Relaxed surfaces of Co3ReTe3Ge5 (Pc)

Miller indices refer to the conventional cell with roughly a = 11.1 Å, b = 6.2 Å, c = 6.4 Å, beta = 89.8°. A slab's termination, or an adsorbate's site, needn't be the most stable one. Unless it was free, the lattice is the bulk crystal's, which may come from another functional.

A (100) slab (6 Co, 10 Ge, 2 Re and 6 Te atoms), relaxed in r2SCAN with the first 12 atoms held:
24
Lattice="6.2503 0 0 0 6.4356 0 0 0 23.8835" pbc="T T F"
Te 0.803 1.661 10.185
Te 5.448 4.878 10.185
Co 4.658 2.5 10.864
Co 1.592 5.717 10.864
Ge 3.672 0.345 11.371
Ge 2.578 3.563 11.371
Ge 5.848 3.063 12.81
Ge 0.402 6.281 12.81
Re 4.71 1.057 13.546
Re 1.54 4.275 13.546
Ge 2.75 2.318 14.089
Ge 3.5 5.536 14.089
Ge 5.725 0.2 7.51
Ge 0.525 3.418 7.51
Co 1.459 1.328 7.877
Co 4.791 4.546 7.877
Te 3.868 2.152 8.276
Te 2.382 5.37 8.276
Ge 5.702 1.987 15.666
Ge 0.548 5.204 15.666
Co 1.639 2.932 15.989
Co 4.612 6.15 15.989
Te 2.272 0.648 16.843
Te 3.978 3.866 16.843

A (010) slab (12 Co, 20 Ge, 4 Re and 12 Te atoms), relaxed in r2SCAN:
48
Lattice="6.4356 0 0 0.2647 11.0145 0 0 0 26.2705" pbc="T T F"
Te 3.746 7.219 7.452
Te 2.224 10.175 7.628
Ge 0.169 1.933 7.693
Ge 4.877 4.675 8.055
Re 0.756 4.175 8.448
Co 2.183 1.489 8.616
Co 5.883 6.861 8.654
Co 4.492 9.232 8.654
Te 4.574 0.726 9.134
Ge 2.963 3.593 9.356
Ge 0.343 8.909 9.409
Ge 1.645 6.262 9.47
Ge 6.097 3.474 10.404
Ge 4.873 6.377 10.645
Ge 3.462 8.883 10.651
Te 1.415 0.841 10.85
Re 4.052 4.204 11.509
Co 5.505 1.537 11.598
Co 2.694 6.853 11.565
Co 1.28 9.441 11.55
Te 5.315 10.193 12.346
Te 0.409 7.285 12.365
Ge 3.324 2.048 12.569
Ge 2.092 4.683 12.77
Ge 5.31 4.683 13.5
Ge 0.106 2.048 13.701
Te 3.626 7.285 13.906
Te 2.097 10.193 13.925
Co 2.287 1.537 14.673
Co 5.912 6.853 14.705
Co 4.497 9.441 14.72
Re 0.834 4.204 14.762
Te 4.633 0.841 15.42
Ge 1.655 6.377 15.626
Ge 0.244 8.883 15.619
Ge 2.88 3.474 15.866
Ge 4.863 6.262 16.801
Ge 6.181 3.593 16.915
Ge 3.561 8.909 16.861
Te 1.356 0.726 17.136
Co 2.666 6.861 17.616
Co 1.274 9.232 17.616
Co 5.401 1.489 17.654
Re 3.973 4.175 17.822
Ge 1.659 4.675 18.216
Ge 3.387 1.933 18.578
Te 5.442 10.175 18.643
Te 0.528 7.219 18.818

A (100) slab (6 Co, 10 Ge, 2 Re and 6 Te atoms), relaxed in r2SCAN with the first 12 atoms held:
24
Lattice="6.2503 0 0 0 6.4356 0 0 0 23.8431" pbc="T T F"
Ge 5.848 2.798 9.885
Ge 0.402 6.016 9.885
Re 4.71 0.793 10.621
Re 1.54 4.01 10.621
Ge 2.75 2.053 11.165
Ge 3.5 5.271 11.165
Ge 5.733 1.663 12.717
Ge 0.517 4.881 12.717
Co 1.528 2.73 13.333
Co 4.722 5.947 13.333
Te 2.342 0.421 13.699
Te 3.909 3.639 13.699
Te 0.829 1.329 7.212
Te 5.421 4.547 7.212
Co 4.715 2.256 8.044
Co 1.536 5.474 8.044
Ge 3.704 0.037 8.393
Ge 2.547 3.254 8.393
Ge 5.627 0.386 15.373
Ge 0.623 3.603 15.373
Co 1.563 1.332 15.756
Co 4.687 4.55 15.756
Te 3.931 2.241 16.651
Te 2.319 5.459 16.651

A (10-1) slab (12 Co, 20 Ge, 4 Re and 12 Te atoms), relaxed in r2SCAN with the first 24 atoms held:
48
Lattice="6.2503 0 0 0 12.8924 0 0 0 24.2521" pbc="T T F"
Ge 0.402 6.826 10.009
Te 5.448 9.797 10.175
Ge 5.733 3.324 10.316
Co 1.592 8.781 10.539
Ge 0.598 0.099 10.552
Re 4.71 5.566 10.662
Co 1.528 2.243 10.907
Co 4.733 12.058 11.14
Ge 3.672 7.796 11.184
Te 2.337 11.003 11.447
Te 3.909 1.459 11.494
Ge 2.75 4.447 11.456
Ge 5.848 5.154 12.758
Te 0.803 8.125 12.924
Ge 0.517 1.652 13.066
Co 4.658 7.108 13.288
Ge 5.653 11.319 13.301
Re 1.54 3.894 13.411
Co 4.722 0.571 13.656
Ge 2.578 6.123 13.933
Co 1.517 10.386 13.889
Ge 3.5 2.775 14.206
Te 3.914 9.331 14.196
Te 2.342 12.679 14.243
Ge 5.909 8.579 7.403
Te 0.768 11.468 7.385
Ge 0.204 5.064 7.796
Re 1.476 7.175 7.924
Co 4.737 10.397 7.945
Ge 5.654 1.769 8.104
Co 4.655 3.836 8.333
Ge 2.609 9.364 8.308
Co 1.42 0.672 8.515
Te 2.3 2.996 8.537
Ge 3.512 5.935 8.553
Te 3.832 12.64 8.617
Ge 0.284 3.535 15.514
Ge 5.866 0.168 15.795
Te 5.357 6.503 15.768
Co 1.517 5.545 15.886
Ge 0.462 9.708 16.052
Re 4.585 2.24 16.223
Co 1.491 11.801 16.279
Ge 3.444 4.447 16.436
Co 4.541 8.805 16.455
Te 2.217 7.686 16.904
Ge 2.996 0.531 16.98
Te 3.441 10.836 17.631

A (111) slab (18 Co, 30 Ge, 6 Re and 18 Te atoms), relaxed in r2SCAN with the first 26 atoms held:
72
Lattice="8.9713 0 0 4.5445 11.8238 0 0 0 27.0172" pbc="T T F"
Ge 6.432 0.666 11.404
Ge 5.526 3.48 11.437
Ge 6.922 7.82 11.623
Ge 6.149 10.713 11.689
Te 9.12 1.556 11.823
Te 8.028 4.627 11.89
Te 3.549 1.15 12.865
Te 2.463 4.223 12.925
Ge 9.993 7.29 12.98
Ge 8.98 10.093 13.276
Co 3.254 6.53 13.536
Co 7.781 6.545 13.496
Re 11.227 9.407 13.54
Re 6.71 9.395 13.57
Co 1.239 0.419 13.733
Co 5.772 0.437 13.687
Co 4.761 3.136 13.67
Co 9.184 3.112 13.731
Ge 4.488 8.509 13.813
Ge 12.564 11.405 14.183
Ge 7.002 2.353 14.324
Te 5.511 5.5 14.305
Te 8.937 5.104 15.321
Ge 7.356 7.904 15.364
Ge 1.172 1.849 15.614
Ge 6.622 10.86 15.58
Te 4.506 3.187 7.543
Ge 11.494 9.474 7.533
Te 3.766 6.473 7.698
Ge 1.866 4.54 7.757
Ge 4.412 0.29 8.176
Te 7.916 2.68 8.565
Te 7.005 5.881 8.7
Ge 13.4 11.821 8.894
Ge 5.411 9.07 9.167
Re 11.048 11.105 9.261
Co 3.258 8.283 9.403
Re 6.705 11.154 9.375
Co 9.26 4.643 9.542
Co 4.617 4.739 9.549
Co 7.56 8.19 9.494
Co 5.572 2.07 9.6
Ge 8.898 9.992 9.615
Co 1.116 2.035 9.673
Te 9.875 7.112 9.976
Ge 3.336 1.406 10.214
Ge 2.451 3.959 10.261
Te 4.321 6.707 11.152
Ge 11.627 9.679 11.164
Ge 2.604 6.187 15.819
Te 3.594 3.048 15.918
Ge 10.928 8.897 15.965
Te 4.83 0.014 16.059
Te 12.727 11.226 17.149
Te 7.044 2.624 17.164
Ge 5.571 5.698 17.159
Co 3.408 4.833 17.51
Co 7.83 5.004 17.509
Co 9.393 1.451 17.729
Co 4.601 1.825 17.748
Re 6.945 7.732 17.686
Co 10.422 10.319 17.661
Co 6.045 10.534 17.758
Re 11.431 7.541 18.012
Ge 4.686 8.467 17.965
Ge 8.253 9.719 18.061
Ge 2.601 0.752 18.186
Ge 9.108 6.857 18.158
Te 9.957 3.831 18.443
Te 4.776 3.728 19.446
Ge 10.902 9.27 19.608
Ge 2.794 5.649 19.65
